Relaxed structures: MgTiGa2

A uniaxial stress strained MgTiGa2 along [001]. Positive strain is tensile. The atoms and the rest of the lattice relaxed, so that the only stress is the imposed one.

MgTiGa2 (P4/mmm), relaxed in AM05 (VASP):
{"group": "P4/mmm", "cell": {"a": 4.055, "c": 3.876}, "sites": [["Ga", "2e", 0, 0.5, 0.5], ["Mg", "1a", 0, 0, 0], ["Ti", "1c", 0.5, 0.5, 0]]}

MgTiGa2 (P4/mmm), relaxed in LDA (CP2K):
{"group": "P4/mmm", "cell": {"a": 4.03, "c": 3.842}, "sites": [["Ga", "2e", 0, 0.5, 0.5], ["Mg", "1a", 0, 0, 0], ["Ti", "1c", 0.5, 0.5, 0]]}

MgTiGa2 (P4/mmm), -0.8% uniaxial strain along [001], relaxed in r2SCAN (our DFT code):
{"group": "P4/mmm", "cell": {"a": 4.085, "c": 3.863}, "sites": [["Ga", "2e", 0, 0.5, 0.5], ["Mg", "1a", 0, 0, 0], ["Ti", "1c", 0.5, 0.5, 0]]}

MgTiGa2 (P4/mmm), -0.8% uniaxial strain along [001], relaxed in PBEsol (our DFT code):
{"group": "P4/mmm", "cell": {"a": 4.066, "c": 3.842}, "sites": [["Ga", "2e", 0, 0.5, 0.5], ["Mg", "1a", 0, 0, 0], ["Ti", "1c", 0.5, 0.5, 0]]}

MgTiGa2 (P4/mmm), -0.8% uniaxial strain along [001], relaxed in MS2 (GPAW):
{"group": "P4/mmm", "cell": {"a": 4.088, "c": 3.854}, "sites": [["Ga", "2e", 0, 0.5, 0.5], ["Mg", "1a", 0, 0, 0], ["Ti", "1c", 0.5, 0.5, 0]]}

MgTiGa2 (P4/mmm), -0.8% uniaxial strain along [001], relaxed in HSE06 (our DFT code):
{"group": "P4/mmm", "cell": {"a": 4.085, "c": 3.877}, "sites": [["Ga", "2e", 0, 0.5, 0.5], ["Mg", "1a", 0, 0, 0], ["Ti", "1c", 0.5, 0.5, 0]]}

MgTiGa2 (P4/mmm), -0.8% uniaxial strain along [001], relaxed in LDA (CP2K):
{"group": "P4/mmm", "cell": {"a": 4.039, "c": 3.811}, "sites": [["Ga", "2e", 0, 0.5, 0.5], ["Mg", "1a", 0, 0, 0], ["Ti", "1c", 0.5, 0.5, 0]]}

MgTiGa2 (P4/mmm), +0.8% uniaxial strain along [001], relaxed in r2SCAN (our DFT code):
{"group": "P4/mmm", "cell": {"a": 4.069, "c": 3.925}, "sites": [["Ga", "2e", 0, 0.5, 0.5], ["Mg", "1a", 0, 0, 0], ["Ti", "1c", 0.5, 0.5, 0]]}

MgTiGa2 (P4/mmm), +0.8% uniaxial strain along [001], relaxed in PBEsol (our DFT code):
{"group": "P4/mmm", "cell": {"a": 4.049, "c": 3.904}, "sites": [["Ga", "2e", 0, 0.5, 0.5], ["Mg", "1a", 0, 0, 0], ["Ti", "1c", 0.5, 0.5, 0]]}

MgTiGa2 (P4/mmm), +0.8% uniaxial strain along [001], relaxed in MS2 (GPAW):
{"group": "P4/mmm", "cell": {"a": 4.07, "c": 3.917}, "sites": [["Ga", "2e", 0, 0.5, 0.5], ["Mg", "1a", 0, 0, 0], ["Ti", "1c", 0.5, 0.5, 0]]}

MgTiGa2 (P4/mmm), +0.8% uniaxial strain along [001], relaxed in HSE06 (our DFT code):
{"group": "P4/mmm", "cell": {"a": 4.067, "c": 3.939}, "sites": [["Ga", "2e", 0, 0.5, 0.5], ["Mg", "1a", 0, 0, 0], ["Ti", "1c", 0.5, 0.5, 0]]}

MgTiGa2 (P4/mmm), +0.8% uniaxial strain along [001], relaxed in LDA (CP2K):
{"group": "P4/mmm", "cell": {"a": 4.022, "c": 3.873}, "sites": [["Ga", "2e", 0, 0.5, 0.5], ["Mg", "1a", 0, 0, 0], ["Ti", "1c", 0.5, 0.5, 0]]}

MgTiGa2 (P4/mmm), +1.6% uniaxial strain along [001], relaxed in r2SCAN (our DFT code):
{"group": "P4/mmm", "cell": {"a": 4.061, "c": 3.956}, "sites": [["Ga", "2e", 0, 0.5, 0.5], ["Mg", "1a", 0, 0, 0], ["Ti", "1c", 0.5, 0.5, 0]]}

MgTiGa2 (P4/mmm), +1.6% uniaxial strain along [001], relaxed in PBEsol (our DFT code):
{"group": "P4/mmm", "cell": {"a": 4.041, "c": 3.935}, "sites": [["Ga", "2e", 0, 0.5, 0.5], ["Mg", "1a", 0, 0, 0], ["Ti", "1c", 0.5, 0.5, 0]]}

MgTiGa2 (P4/mmm), +1.6% uniaxial strain along [001], relaxed in AM05 (VASP):
{"group": "P4/mmm", "cell": {"a": 4.039, "c": 3.938}, "sites": [["Ga", "2e", 0, 0.5, 0.5], ["Mg", "1a", 0, 0, 0], ["Ti", "1c", 0.5, 0.5, 0]]}

MgTiGa2 (P4/mmm), +1.6% uniaxial strain along [001], relaxed in MS2 (GPAW):
{"group": "P4/mmm", "cell": {"a": 4.062, "c": 3.948}, "sites": [["Ga", "2e", 0, 0.5, 0.5], ["Mg", "1a", 0, 0, 0], ["Ti", "1c", 0.5, 0.5, 0]]}

MgTiGa2 (P4/mmm), +1.6% uniaxial strain along [001], relaxed in HSE06 (our DFT code):
{"group": "P4/mmm", "cell": {"a": 4.059, "c": 3.97}, "sites": [["Ga", "2e", 0, 0.5, 0.5], ["Mg", "1a", 0, 0, 0], ["Ti", "1c", 0.5, 0.5, 0]]}

MgTiGa2 (P4/mmm), +1.6% uniaxial strain along [001], relaxed in LDA (CP2K):
{"group": "P4/mmm", "cell": {"a": 4.014, "c": 3.903}, "sites": [["Ga", "2e", 0, 0.5, 0.5], ["Mg", "1a", 0, 0, 0], ["Ti", "1c", 0.5, 0.5, 0]]}

MgTiGa2 (P4/mmm), +1.6% uniaxial strain along [001], other dimensions held, relaxed in r2SCAN (our DFT code):
{"group": "P4/mmm", "cell": {"a": 4.077, "c": 3.956}, "sites": [["Ga", "2e", 0, 0.5, 0.5], ["Mg", "1a", 0, 0, 0], ["Ti", "1c", 0.5, 0.5, 0]]}

MgTiGa2 (P4/mmm), +1.6% uniaxial strain along [001], other dimensions held, relaxed in PBEsol (our DFT code):
{"group": "P4/mmm", "cell": {"a": 4.058, "c": 3.935}, "sites": [["Ga", "2e", 0, 0.5, 0.5], ["Mg", "1a", 0, 0, 0], ["Ti", "1c", 0.5, 0.5, 0]]}

MgTiGa2 (P4/mmm), +1.6% uniaxial strain along [001], other dimensions held, relaxed in MS2 (GPAW):
{"group": "P4/mmm", "cell": {"a": 4.079, "c": 3.948}, "sites": [["Ga", "2e", 0, 0.5, 0.5], ["Mg", "1a", 0, 0, 0], ["Ti", "1c", 0.5, 0.5, 0]]}

MgTiGa2 (P4/mmm), +1.6% uniaxial strain along [001], other dimensions held, relaxed in HSE06 (our DFT code):
{"group": "P4/mmm", "cell": {"a": 4.076, "c": 3.97}, "sites": [["Ga", "2e", 0, 0.5, 0.5], ["Mg", "1a", 0, 0, 0], ["Ti", "1c", 0.5, 0.5, 0]]}

MgTiGa2 (P4/mmm), +1.6% uniaxial strain along [001], other dimensions held, relaxed in LDA (CP2K):
{"group": "P4/mmm", "cell": {"a": 4.03, "c": 3.903}, "sites": [["Ga", "2e", 0, 0.5, 0.5], ["Mg", "1a", 0, 0, 0], ["Ti", "1c", 0.5, 0.5, 0]]}
